Relaxed structures from a DFT study of interstitial C at the C core of the basal 30° Shockley partial in SiC (P63mc)

They can include metastable forms and reference structures, such as a clean host or a free molecule. Learned potentials proposed many of the starting structures, and made any amorphous part.

The defect in the dipole's cell (C449Si448, charge -1, net moment 1 μB), relaxed in r2SCAN:
897
Lattice="19.1785 -20.1684 -0.681 18.2296 20.1684 0.7312 0 0 12.3107" pbc="T T T"
C 15.381 -0.33 0.029
C 19.053 -2.834 0.135
Si 15.477 -2.218 0.145
Si 20.817 -2.2 0.119
Si 11.785 0.268 0.06
C 17.269 -17.957 0.208
Si 20.835 -17.333 0.22
C 15.559 -5.374 0.243
C 20.898 -5.354 0.234
Si 19.105 -4.729 0.213
C 13.728 -2.859 0.203
C 24.433 -2.8 0.18
Si 26.209 -2.137 0.196
C 15.553 -15.435 0.29
C 20.887 -15.441 0.268
Si 19.115 -14.809 0.271
C 19.142 -12.913 0.295
C 24.501 -12.923 0.334
Si 15.586 -12.288 0.321
Si 20.927 -12.29 0.302
C 15.593 -10.404 0.315
C 20.933 -10.398 0.308
Si 17.37 -9.771 0.298
Si 22.715 -9.763 0.333
C 12.034 -7.892 0.332
C 17.362 -7.879 0.274
C 22.707 -7.861 0.322
Si 15.58 -7.258 0.281
Si 20.919 -7.244 0.282
Si 13.775 -4.747 0.268
Si 24.474 -4.696 0.277
C 10.211 -0.464 0.344
C 13.807 -12.905 0.359
C 10.259 -10.393 0.412
C 26.289 -10.401 0.402
Si 12.038 -9.772 0.36
Si 10.257 -7.274 0.383
Si 26.286 -7.211 0.401
C 10.255 -5.403 0.371
C 26.282 -5.298 0.363
Si 10.228 -2.25 0.363
Si 28.072 -9.766 0.469
C 28.067 -7.853 0.489
Si 8.484 -4.78 0.482
C 8.482 -2.917 0.543
C 31.674 -5.349 0.606
Si 29.896 -4.698 0.551
C 29.94 -2.801 0.609
C 3.217 -2.846 0.678
Si 4.998 -2.221 0.665
Si 31.754 -2.192 0.698
C 5.06 -0.328 0.79
C 31.88 -0.297 0.846
Si 3.319 0.312 0.808
Si 8.659 0.251 0.76
Si 30.143 0.344 0.915
Si 35.419 0.321 0.857
C 3.422 2.204 0.909
C 30.203 2.242 1.028
Si 7.047 2.794 0.994
Si 33.74 2.845 0.97
C 7.085 4.694 1.036
Si 5.304 5.34 0.994
C 8.826 2.14 1.072
Si 28.481 2.971 1.142
Si 32.019 5.374 1.069
Si 7.113 7.86 1.066
C 28.492 4.826 1.16
Si 10.702 5.299 1.165
Si 26.711 5.42 1.237
C 10.693 7.218 1.155
C 26.71 7.296 1.226
Si 12.475 7.855 1.226
Si 28.49 7.904 1.164
C 12.466 9.757 1.23
Si 24.927 10.398 1.217
C 24.928 12.277 1.206
C 25 2.252 1.312
C 12.504 4.688 1.276
C 23.184 4.752 1.318
Si 16.078 5.348 1.332
Si 21.405 5.371 1.339
C 16.054 7.247 1.292
C 21.385 7.263 1.308
Si 17.829 7.875 1.308
Si 23.155 7.895 1.281
C 17.819 9.765 1.297
C 23.15 9.774 1.261
Si 14.25 10.391 1.271
Si 19.597 10.398 1.294
C 14.254 12.292 1.29
C 19.603 12.291 1.302
Si 12.474 12.924 1.258
Si 17.828 12.915 1.314
Si 23.16 12.908 1.263
C 17.852 14.804 1.348
C 23.174 14.79 1.296
Si 16.081 15.438 1.348
Si 21.411 15.431 1.341
Si 25.073 0.352 1.433
C 14.355 2.189 1.416
C 19.71 2.215 1.421
Si 12.531 2.783 1.353
Si 17.92 2.835 1.419
Si 23.224 2.864 1.367
C 17.868 4.725 1.357
C 16.13 17.334 1.412
Si 17.921 17.964 1.433
C 18.058 -0.322 1.546
C 23.344 -0.298 1.519
Si 19.805 0.319 1.518
C 17.997 19.859 1.524
C 12.756 -0.364 1.626
Si 14.486 0.29 1.566
C 19.936 -17.961 1.746
C 16.393 -2.847 1.689
C 21.731 -2.823 1.682
Si 12.844 -2.244 1.749
Si 18.147 -2.21 1.658
Si 23.501 -2.182 1.682
Si 18.171 -17.331 1.756
C 18.218 -15.441 1.805
Si 16.449 -14.807 1.829
Si 21.796 -14.817 1.817
C 21.82 -12.917 1.84
Si 18.254 -12.291 1.838
C 18.262 -10.403 1.838
Si 20.04 -9.769 1.841
C 14.702 -7.89 1.83
C 20.032 -7.873 1.822
Si 18.248 -7.253 1.806
C 12.913 -5.404 1.829
C 18.227 -5.366 1.762
C 23.583 -5.335 1.818
Si 16.44 -4.739 1.763
Si 21.783 -4.718 1.767
C 27.208 -2.721 1.817
C 16.473 -12.914 1.853
Si 12.925 -12.277 1.907
Si 23.609 -12.296 1.869
C 12.93 -10.402 1.892
C 23.611 -10.397 1.881
Si 14.706 -9.776 1.857
Si 25.395 -9.761 1.929
C 9.365 -7.904 1.931
C 25.389 -7.848 1.929
Si 12.923 -7.277 1.859
Si 23.598 -7.231 1.865
Si 11.136 -4.791 1.898
Si 27.192 -4.654 1.908
C 11.113 -2.921 1.882
Si 9.366 -9.777 1.957
Si 7.589 -7.285 2.004
Si 28.966 -7.223 2.045
C 7.594 -5.42 2.024
C 28.976 -5.317 2.059
Si 5.838 -4.758 2.103
Si 7.648 -2.264 2.112
Si 29.052 -2.159 2.149
Si 32.582 -4.722 2.169
C 5.864 -2.869 2.175
C 32.631 -2.825 2.237
Si 2.352 -2.209 2.234
C 7.722 -0.375 2.241
Si 34.431 -2.201 2.278
C 2.433 -0.315 2.335
Si 0.676 0.317 2.344
Si 5.993 0.285 2.336
Si 27.636 0.55 2.348
C 34.517 -0.306 2.381
Si 32.761 0.329 2.412
C 29.274 -0.293 2.459
C 6.117 2.176 2.499
C 32.845 2.219 2.504
Si 4.348 2.82 2.469
C 4.394 4.714 2.517
Si 31.093 2.861 2.569
C 31.126 4.749 2.614
Si 8.005 5.303 2.598
C 8.01 7.22 2.611
C 27.621 2.368 2.705
Si 9.786 2.723 2.669
C 9.796 4.646 2.672
Si 29.371 5.418 2.691
C 29.378 7.293 2.696
Si 9.795 7.846 2.682
C 9.788 9.755 2.699
C 25.816 9.774 2.749
Si 25.852 2.917 2.822
C 25.828 4.79 2.794
Si 13.394 5.325 2.815
Si 24.055 5.396 2.841
C 13.377 7.231 2.778
C 24.044 7.28 2.817
Si 15.155 7.864 2.82
Si 20.494 7.883 2.846
Si 25.819 7.902 2.771
C 15.145 9.759 2.815
C 20.487 9.768 2.83
Si 11.57 10.393 2.759
Si 16.926 10.393 2.834
Si 22.263 10.4 2.805
C 11.57 12.302 2.782
C 16.932 12.29 2.848
C 22.268 12.287 2.806
Si 15.153 12.915 2.839
Si 20.497 12.914 2.84
C 11.62 2.126 2.885
C 22.359 2.229 2.925
Si 15.242 2.821 2.943
Si 20.579 2.846 2.946
C 15.194 4.714 2.873
C 20.529 4.735 2.89
Si 18.746 5.359 2.889
C 18.723 7.254 2.852
C 15.178 14.808 2.871
C 20.517 14.8 2.875
Si 18.751 15.435 2.896
C 26.054 -0.247 2.988
Si 22.447 0.334 3.038
C 17.047 2.206 2.969
C 18.796 17.33 2.96
C 15.437 -0.337 3.1
C 20.702 -0.312 3.078
Si 17.166 0.31 3.07
C 19.052 -2.835 3.214
Si 15.504 -2.224 3.22
Si 20.815 -2.199 3.198
Si 11.821 0.223 3.156
C 17.27 -17.958 3.283
Si 20.848 -17.339 3.3
C 20.893 -15.446 3.347
Si 19.119 -14.813 3.349
C 15.573 -5.384 3.32
C 20.898 -5.354 3.313
Si 13.793 -4.77 3.345
Si 19.105 -4.73 3.291
C 13.767 -2.884 3.275
C 24.449 -2.787 3.257
Si 26.236 -2.118 3.28
C 15.554 -15.436 3.367
C 13.808 -12.906 3.436
C 19.144 -12.916 3.373
C 24.503 -12.929 3.412
Si 15.587 -12.291 3.398
Si 20.929 -12.293 3.38
C 15.596 -10.409 3.392
C 20.934 -10.401 3.386
Si 12.04 -9.782 3.438
Si 17.372 -9.775 3.375
Si 22.716 -9.765 3.411
C 12.04 -7.907 3.41
C 17.367 -7.884 3.351
C 22.707 -7.863 3.399
Si 15.588 -7.266 3.359
Si 20.919 -7.245 3.36
C 10.255 -5.453 3.448
C 26.283 -5.299 3.438
Si 24.48 -4.69 3.354
C 10.258 -10.395 3.491
C 26.289 -10.405 3.479
Si 28.072 -9.769 3.545
Si 10.256 -7.308 3.458
Si 26.286 -7.211 3.477
Si 10.26 -2.382 3.468
C 28.068 -7.854 3.565
Si 8.486 -4.823 3.553
Si 29.894 -4.7 3.633
C 8.493 -2.967 3.603
C 31.673 -5.35 3.684
C 29.936 -2.803 3.699
Si 5.004 -2.228 3.738
C 3.22 -2.847 3.754
Si 31.748 -2.187 3.783
Si 8.619 0.229 3.759
C 10.275 -0.574 3.918
C 5.113 -0.336 3.876
C 31.859 -0.293 3.942
Si 3.353 0.305 3.889
Si 35.423 0.32 3.93
Si 30.102 0.352 4.01
C 3.443 2.196 3.992
Si 33.741 2.845 4.046
C 8.831 2.104 4.143
C 30.205 2.24 4.112
Si 7.06 2.779 4.075
C 7.091 4.682 4.116
Si 5.31 5.333 4.072
Si 32.02 5.373 4.147
Si 7.115 7.855 4.143
Si 28.475 2.927 4.229
C 28.487 4.801 4.242
Si 10.695 5.279 4.242
C 10.691 7.204 4.232
Si 28.488 7.904 4.242
C 12.502 4.678 4.346
Si 26.713 5.414 4.315
C 26.71 7.292 4.304
Si 12.472 7.849 4.301
C 12.465 9.753 4.307
C 23.15 9.773 4.339
Si 14.249 10.388 4.348
Si 24.928 10.396 4.296
C 24.93 12.274 4.287
Si 12.473 12.923 4.336
Si 23.16 12.903 4.34
C 25 2.261 4.387
Si 12.531 2.777 4.418
Si 23.225 2.865 4.443
C 17.868 4.725 4.436
C 23.183 4.752 4.396
Si 16.077 5.347 4.409
Si 21.405 5.372 4.417
C 16.054 7.245 4.369
C 21.385 7.263 4.386
Si 17.828 7.875 4.386
Si 23.154 7.895 4.358
C 17.819 9.764 4.374
Si 19.597 10.397 4.371
C 14.253 12.291 4.368
C 19.604 12.29 4.379
Si 17.829 12.914 4.391
C 17.853 14.803 4.425
C 23.172 14.781 4.371
Si 16.082 15.438 4.425
Si 21.412 15.429 4.418
Si 25.113 0.369 4.494
C 14.361 2.186 4.486
C 19.71 2.215 4.5
Si 17.92 2.835 4.498
C 16.132 17.333 4.488
Si 17.923 17.963 4.509
C 18.06 -0.321 4.635
C 23.363 -0.289 4.581
Si 14.549 0.289 4.617
Si 19.806 0.319 4.602
C 18.001 19.858 4.595
Si 18.15 -2.21 4.741
C 12.862 -0.382 4.654
C 19.935 -17.962 4.82
Si 18.17 -17.331 4.831
C 18.228 -5.367 4.842
Si 16.443 -4.741 4.844
Si 21.784 -4.717 4.844
C 16.397 -2.848 4.775
C 21.734 -2.82 4.758
Si 12.886 -2.278 4.808
Si 23.505 -2.174 4.755
C 18.217 -15.441 4.882
Si 16.448 -14.807 4.906
Si 21.801 -14.821 4.896
C 16.472 -12.915 4.932
C 21.823 -12.919 4.919
Si 18.254 -12.292 4.915
Si 23.611 -12.298 4.946
C 18.262 -10.404 4.916
Si 14.711 -9.783 4.935
Si 20.04 -9.77 4.919
C 14.713 -7.903 4.908
C 20.032 -7.874 4.9
Si 12.937 -7.299 4.937
Si 18.249 -7.254 4.885
Si 23.599 -7.231 4.941
C 12.941 -5.439 4.907
C 23.584 -5.335 4.892
C 11.188 -3.054 4.916
C 27.199 -2.731 4.898
Si 12.926 -12.278 4.985
C 12.932 -10.403 4.973
C 23.612 -10.398 4.958
Si 9.366 -9.779 5.04
Si 25.396 -9.761 5.005
C 9.365 -7.906 5.018
C 25.389 -7.847 5.006
Si 11.164 -4.871 4.964
Si 27.189 -4.658 4.986
Si 7.59 -7.285 5.088
Si 28.966 -7.225 5.122
C 7.594 -5.415 5.11
C 28.974 -5.321 5.137
Si 5.828 -4.773 5.181
Si 32.584 -4.724 5.245
C 5.843 -2.893 5.25
Si 7.619 -2.333 5.153
Si 29.023 -2.148 5.228
C 32.637 -2.828 5.312
Si 2.352 -2.211 5.309
C 7.761 -0.463 5.255
Si 34.434 -2.201 5.354
C 2.428 -0.316 5.399
Si 0.673 0.316 5.415
C 10.284 -0.59 5.53
C 29.162 -0.263 5.52
C 34.526 -0.307 5.453
Si 6.046 0.272 5.451
Si 32.774 0.33 5.48
C 6.16 2.165 5.601
C 32.849 2.22 5.58
Si 4.368 2.81 5.557
Si 31.097 2.863 5.643
C 4.404 4.707 5.597
C 31.128 4.75 5.691
Si 8.009 5.296 5.68
C 8.011 7.216 5.69
C 27.592 2.372 5.778
Si 9.789 2.674 5.784
C 9.794 4.622 5.758
Si 29.372 5.42 5.761
C 29.378 7.294 5.771
Si 9.794 7.847 5.756
Si 25.818 7.901 5.849
C 9.788 9.756 5.774
C 25.816 9.773 5.828
Si 11.57 10.392 5.836
Si 25.838 2.928 5.897
C 15.192 4.713 5.949
C 25.823 4.796 5.874
Si 13.393 5.324 5.889
Si 24.051 5.399 5.919
C 13.376 7.23 5.853
C 18.722 7.254 5.93
C 24.042 7.282 5.895
Si 15.154 7.864 5.897
Si 20.494 7.883 5.924
C 15.144 9.759 5.892
C 20.487 9.768 5.908
Si 16.926 10.393 5.911
Si 22.263 10.4 5.884
C 11.57 12.301 5.86
C 16.932 12.29 5.925
C 22.268 12.287 5.885
Si 15.154 12.914 5.916
Si 20.497 12.913 5.918
C 15.179 14.806 5.948
C 25.948 -0.285 6.044
C 11.638 2.132 5.96
C 17.042 2.206 6.047
C 22.363 2.229 6.003
Si 15.239 2.821 6.019
Si 20.58 2.846 6.025
C 20.53 4.735 5.968
Si 18.746 5.359 5.967
C 20.517 14.799 5.953
Si 18.751 15.435 5.974
C 18.795 17.329 6.036
C 8.984 -0.219 6.064
Si 11.88 0.243 6.085
Si 22.459 0.335 6.109
Si 27.59 0.554 6.142
C 15.418 -0.333 6.193
C 20.711 -0.311 6.157
Si 17.157 0.31 6.159
C 19.055 -2.834 6.296
C 24.433 -2.8 6.336
Si 15.5 -2.222 6.305
Si 20.818 -2.199 6.277
C 17.269 -17.957 6.36
Si 20.84 -17.335 6.373
C 15.553 -15.435 6.445
C 20.89 -15.443 6.423
Si 19.116 -14.81 6.426
C 17.366 -7.882 6.431
Si 15.586 -7.264 6.437
Si 20.92 -7.245 6.437
C 15.57 -5.38 6.4
C 20.899 -5.354 6.39
Si 13.789 -4.764 6.426
Si 19.106 -4.729 6.37
Si 24.474 -4.696 6.433
C 13.757 -2.872 6.366
Si 10.268 -2.375 6.38
Si 26.208 -2.137 6.351
C 13.807 -12.906 6.516
C 19.143 -12.914 6.451
C 24.505 -12.928 6.49
Si 15.587 -12.29 6.478
Si 20.928 -12.291 6.456
C 15.595 -10.408 6.474
C 20.934 -10.399 6.462
Si 12.039 -9.778 6.518
Si 17.371 -9.774 6.454
Si 22.716 -9.764 6.488
C 12.036 -7.901 6.49
C 22.708 -7.862 6.477
Si 10.253 -7.295 6.546
C 10.251 -5.431 6.532
C 26.281 -5.299 6.518
C 10.258 -10.395 6.572
C 26.29 -10.402 6.555
Si 28.072 -9.767 6.622
C 28.068 -7.854 6.643
Si 26.286 -7.211 6.555
Si 8.481 -4.785 6.64
Si 29.896 -4.698 6.706
C 8.486 -2.9 6.685
C 31.674 -5.35 6.76
C 3.216 -2.848 6.833
C 29.94 -2.801 6.764
Si 4.997 -2.223 6.818
Si 31.754 -2.192 6.853
C 5.072 -0.33 6.936
C 31.88 -0.297 7
Si 3.326 0.309 6.952
Si 35.42 0.32 7.007
Si 30.143 0.344 7.07
C 3.43 2.201 7.064
Si 33.74 2.845 7.124
C 30.203 2.242 7.183
Si 7.079 2.779 7.195
C 7.1 4.684 7.203
Si 5.313 5.334 7.153
Si 32.018 5.373 7.225
Si 7.115 7.86 7.22
Si 28.481 2.971 7.297
C 28.491 4.826 7.316
Si 10.699 5.3 7.318
C 10.692 7.217 7.306
Si 28.489 7.903 7.322
C 8.909 2.204 7.386
C 12.502 4.691 7.422
Si 26.711 5.419 7.393
C 16.053 7.246 7.446
C 26.709 7.295 7.382
Si 12.474 7.854 7.377
Si 23.155 7.895 7.437
C 12.466 9.756 7.384
C 23.15 9.774 7.418
Si 14.25 10.39 7.426
Si 19.597 10.398 7.449
Si 24.928 10.397 7.376
C 14.254 12.292 7.445
C 24.929 12.277 7.368
Si 12.474 12.924 7.413
Si 23.158 12.904 7.422
C 25 2.252 7.468
Si 12.533 2.795 7.504
Si 23.225 2.864 7.523
C 17.866 4.725 7.513
C 23.184 4.752 7.474
Si 16.075 5.348 7.486
Si 21.405 5.372 7.496
C 21.385 7.263 7.464
Si 17.828 7.875 7.463
C 17.819 9.764 7.452
C 19.603 12.291 7.457
Si 17.828 12.914 7.469
C 17.852 14.804 7.503
C 23.171 14.783 7.456
Si 16.082 15.438 7.503
Si 21.41 15.429 7.497
Si 25.074 0.352 7.589
C 14.35 2.193 7.563
C 19.708 2.215 7.578
Si 17.917 2.835 7.576
C 16.131 17.333 7.566
Si 17.921 17.963 7.586
C 12.71 -0.348 7.719
C 18.055 -0.321 7.715
C 23.345 -0.298 7.676
Si 8.955 0.339 7.737
Si 14.471 0.297 7.688
Si 19.804 0.32 7.681
C 17.998 19.858 7.67
C 21.732 -2.823 7.84
Si 18.147 -2.209 7.82
Si 23.502 -2.182 7.839
C 19.93 -17.959 7.896
Si 18.167 -17.329 7.908
C 18.226 -5.365 7.92
Si 16.439 -4.737 7.924
Si 21.783 -4.718 7.924
C 16.391 -2.844 7.856
Si 12.839 -2.235 7.885
C 18.215 -15.439 7.959
Si 16.447 -14.805 7.984
Si 21.791 -14.81 7.973
C 16.472 -12.913 8.01
C 21.818 -12.912 7.996
Si 18.253 -12.29 7.993
Si 23.609 -12.295 8.023
C 18.261 -10.402 7.994
C 23.612 -10.396 8.035
Si 14.705 -9.773 8.013
Si 20.04 -9.768 7.996
C 14.7 -7.886 7.985
C 20.032 -7.872 7.978
Si 12.919 -7.27 8.014
Si 18.248 -7.252 7.963
Si 23.599 -7.23 8.02
C 12.908 -5.393 7.984
C 23.583 -5.334 7.974
Si 11.131 -4.775 8.038
C 11.103 -2.886 7.981
C 27.208 -2.721 7.972
Si 12.925 -12.275 8.064
C 12.929 -10.399 8.052
Si 9.366 -9.772 8.119
Si 25.395 -9.759 8.083
C 9.363 -7.897 8.098
C 25.389 -7.846 8.084
Si 27.192 -4.654 8.063
Si 7.59 -7.272 8.165
Si 28.967 -7.223 8.199
C 7.594 -5.398 8.188
C 28.976 -5.316 8.213
Si 5.834 -4.75 8.26
Si 32.582 -4.722 8.323
C 5.848 -2.863 8.331
Si 7.61 -2.216 8.294
Si 29.052 -2.159 8.304
C 32.632 -2.825 8.391
Si 2.347 -2.208 8.387
Si 34.431 -2.201 8.432
C 2.416 -0.313 8.475
C 34.519 -0.306 8.534
Si 0.666 0.318 8.49
Si 5.907 0.313 8.526
Si 27.636 0.55 8.504
C 7.562 -0.35 8.63
C 29.275 -0.293 8.615
Si 32.762 0.329 8.566
Si 4.333 2.834 8.629
C 6.096 2.196 8.671
C 32.845 2.219 8.658
Si 31.093 2.861 8.725
C 4.388 4.724 8.674
C 31.126 4.749 8.77
Si 8.008 5.324 8.763
Si 29.371 5.418 8.847
C 8.009 7.234 8.769
Si 9.797 7.854 8.837
C 27.621 2.368 8.86
Si 9.823 2.83 8.91
C 9.812 4.714 8.864
C 13.375 7.236 8.932
C 29.378 7.294 8.853
Si 25.819 7.903 8.927
C 9.789 9.761 8.852
C 25.817 9.776 8.906
Si 11.572 10.395 8.914
C 11.571 12.303 8.937
Si 25.853 2.918 8.978
C 15.19 4.714 9.027
C 20.528 4.735 9.046
C 25.829 4.79 8.95
Si 13.393 5.332 8.971
Si 18.745 5.36 9.044
Si 24.055 5.396 8.997
C 18.722 7.254 9.008
C 24.045 7.281 8.973
Si 15.154 7.866 8.975
Si 20.494 7.883 9.001
C 15.145 9.761 8.97
C 20.486 9.769 8.985
Si 16.926 10.394 8.989
Si 22.263 10.401 8.962
C 16.932 12.291 9.003
C 22.267 12.288 8.964
Si 15.154 12.916 8.993
Si 20.496 12.914 8.996
C 15.178 14.808 9.026
C 20.515 14.8 9.031
C 26.055 -0.247 9.143
C 11.645 2.196 9.055
C 17.037 2.207 9.123
C 22.358 2.229 9.081
Si 15.236 2.822 9.1
Si 20.577 2.847 9.102
Si 18.749 15.435 9.052
C 18.792 17.329 9.114
C 10.098 -0.367 9.196
C 20.701 -0.312 9.237
Si 11.8 0.299 9.246
Si 17.133 0.31 9.228
Si 22.446 0.335 9.195
C 15.376 -0.328 9.257
C 17.268 -17.956 9.437
Si 19.104 -4.728 9.448
C 13.728 -2.852 9.436
C 19.051 -2.834 9.374
C 24.45 -2.787 9.412
Si 15.478 -2.216 9.378
Si 20.814 -2.199 9.356
Si 26.237 -2.118 9.435
Si 20.829 -17.328 9.452
C 15.553 -15.434 9.522
C 20.884 -15.438 9.501
Si 19.112 -14.807 9.504
C 19.141 -12.912 9.529
Si 20.926 -12.289 9.534
C 15.593 -10.402 9.55
C 20.933 -10.397 9.541
Si 17.369 -9.77 9.531
C 17.361 -7.878 9.507
Si 15.58 -7.256 9.515
Si 20.919 -7.244 9.516
C 15.559 -5.372 9.476
C 20.897 -5.354 9.469
Si 13.775 -4.743 9.503
Si 24.48 -4.69 9.51
Si 10.201 -2.235 9.521
C 13.808 -12.904 9.593
C 24.501 -12.92 9.568
Si 15.586 -12.287 9.555
C 10.258 -10.39 9.648
C 26.289 -10.398 9.634
Si 12.037 -9.77 9.595
Si 22.715 -9.763 9.566
C 12.033 -7.888 9.566
C 22.707 -7.862 9.555
Si 10.254 -7.27 9.618
Si 26.286 -7.211 9.632
C 10.25 -5.397 9.602
C 26.284 -5.298 9.594
Si 28.073 -9.765 9.7
C 28.068 -7.852 9.72
Si 8.481 -4.766 9.717
C 31.673 -5.349 9.839
Si 29.895 -4.699 9.788
C 8.472 -2.894 9.775
C 3.209 -2.847 9.911
C 29.937 -2.803 9.855
Si 4.985 -2.212 9.899
Si 31.749 -2.187 9.938
C 5.012 -0.321 10.031
Si 3.291 0.317 10.043
C 31.86 -0.293 10.097
Si 35.421 0.321 10.084
C 3.412 2.209 10.142
Si 8.619 0.262 10.171
Si 30.103 0.352 10.165
Si 7.04 2.804 10.243
Si 33.74 2.846 10.201
Si 5.302 5.345 10.229
C 8.834 2.158 10.347
C 30.206 2.24 10.268
C 7.086 4.701 10.274
Si 32.019 5.375 10.302
Si 7.113 7.866 10.3
Si 28.475 2.927 10.384
C 28.487 4.802 10.398
Si 10.711 5.333 10.414
C 10.698 7.239 10.394
Si 28.489 7.908 10.399
C 24.929 12.282 10.443
C 25 2.261 10.542
C 12.508 4.707 10.511
Si 26.714 5.415 10.47
C 16.053 7.246 10.524
C 21.385 7.264 10.541
C 26.711 7.293 10.459
Si 12.479 7.862 10.459
Si 17.828 7.875 10.541
Si 23.155 7.896 10.514
C 12.469 9.762 10.463
C 17.819 9.765 10.53
C 23.151 9.775 10.495
Si 14.252 10.393 10.504
Si 19.597 10.398 10.527
Si 24.928 10.401 10.452
C 14.255 12.294 10.523
C 19.603 12.291 10.535
Si 12.474 12.924 10.491
Si 17.828 12.915 10.547
Si 23.159 12.91 10.497
C 23.172 14.791 10.53
Si 25.113 0.37 10.65
C 14.355 2.199 10.647
Si 12.542 2.809 10.597
Si 23.225 2.865 10.598
C 17.865 4.725 10.59
C 23.183 4.753 10.551
Si 16.075 5.348 10.565
Si 21.405 5.372 10.572
C 17.852 14.804 10.581
Si 16.082 15.438 10.581
Si 21.408 15.431 10.575
C 16.131 17.333 10.644
C 23.365 -0.289 10.736
C 19.705 2.215 10.655
Si 17.915 2.834 10.653
Si 17.921 17.964 10.664
C 17.998 19.859 10.749
C 12.714 -0.336 10.823
C 18.04 -0.321 10.786
Si 14.46 0.3 10.781
Si 19.794 0.319 10.755
C 16.381 -2.842 10.928
C 21.736 -2.82 10.913
Si 18.139 -2.209 10.895
Si 23.506 -2.174 10.911
C 19.926 -17.957 10.977
Si 18.165 -17.328 10.988
C 18.214 -15.438 11.038
Si 18.245 -7.251 11.04
C 18.222 -5.363 10.997
C 23.584 -5.334 11.048
Si 16.434 -4.735 10.999
Si 21.785 -4.717 11
Si 12.822 -2.22 10.97
Si 16.446 -14.805 11.062
Si 21.79 -14.811 11.05
C 16.471 -12.912 11.087
C 21.818 -12.912 11.074
Si 12.926 -12.273 11.14
Si 18.252 -12.289 11.071
Si 23.607 -12.293 11.102
C 12.929 -10.396 11.127
C 18.26 -10.401 11.071
C 23.611 -10.394 11.114
Si 14.704 -9.77 11.09
Si 20.039 -9.767 11.075
C 14.697 -7.882 11.063
C 20.03 -7.871 11.056
Si 12.916 -7.262 11.092
Si 23.599 -7.23 11.097
C 12.901 -5.384 11.061
Si 11.124 -4.749 11.116
Si 27.19 -4.658 11.141
C 11.088 -2.867 11.073
C 27.199 -2.731 11.054
Si 9.367 -9.767 11.193
Si 25.395 -9.758 11.162
C 9.366 -7.888 11.17
C 25.389 -7.845 11.162
Si 7.59 -7.27 11.24
Si 28.966 -7.224 11.278
C 7.595 -5.398 11.262
C 28.974 -5.32 11.292
Si 5.834 -4.748 11.336
Si 32.584 -4.723 11.401
C 5.851 -2.861 11.407
Si 7.625 -2.241 11.37
Si 29.023 -2.148 11.383
C 32.637 -2.827 11.467
Si 2.345 -2.208 11.468
Si 34.434 -2.201 11.51
C 7.647 -0.362 11.58
C 2.406 -0.313 11.568
C 34.527 -0.306 11.61
Si 0.659 0.319 11.577
Si 5.938 0.298 11.574
Si 32.775 0.33 11.636
C 29.163 -0.263 11.675
C 6.098 2.188 11.735
C 32.849 2.22 11.736
Si 4.332 2.83 11.702
C 4.387 4.722 11.75
Si 31.097 2.863 11.799
C 31.128 4.751 11.847
Si 8.007 5.315 11.835
C 8.011 7.23 11.845
C 27.592 2.372 11.933
Si 9.796 2.742 11.926
C 9.801 4.667 11.911
Si 29.373 5.421 11.916
C 29.379 7.295 11.926
Si 9.796 7.859 11.918
C 9.788 9.764 11.933
C 25.823 4.797 12.029
C 13.379 7.237 12.013
Si 25.82 7.905 12.003
C 15.146 9.761 12.048
C 25.818 9.778 11.982
Si 11.572 10.396 11.993
Si 22.263 10.402 12.039
C 11.571 12.304 12.016
C 22.267 12.289 12.04
C 11.634 2.17 12.123
Si 25.838 2.928 12.052
C 15.193 4.715 12.108
C 20.53 4.735 12.123
Si 13.398 5.333 12.054
Si 18.746 5.359 12.121
Si 24.052 5.4 12.074
C 18.722 7.254 12.085
C 24.044 7.283 12.05
Si 15.156 7.867 12.054
Si 20.494 7.883 12.079
C 20.487 9.769 12.063
Si 16.927 10.394 12.067
C 16.933 12.291 12.081
Si 15.154 12.916 12.072
Si 20.496 12.914 12.074
C 15.179 14.808 12.104
C 20.515 14.8 12.109
Si 18.749 15.436 12.13
C 25.949 -0.285 12.199
C 17.039 2.206 12.203
C 22.362 2.229 12.157
Si 15.238 2.821 12.181
Si 20.579 2.846 12.178
C 18.791 17.329 12.194
C 20.708 -0.312 12.306
Si 17.134 0.31 12.307
Si 22.457 0.335 12.261
Si 27.591 0.554 12.297
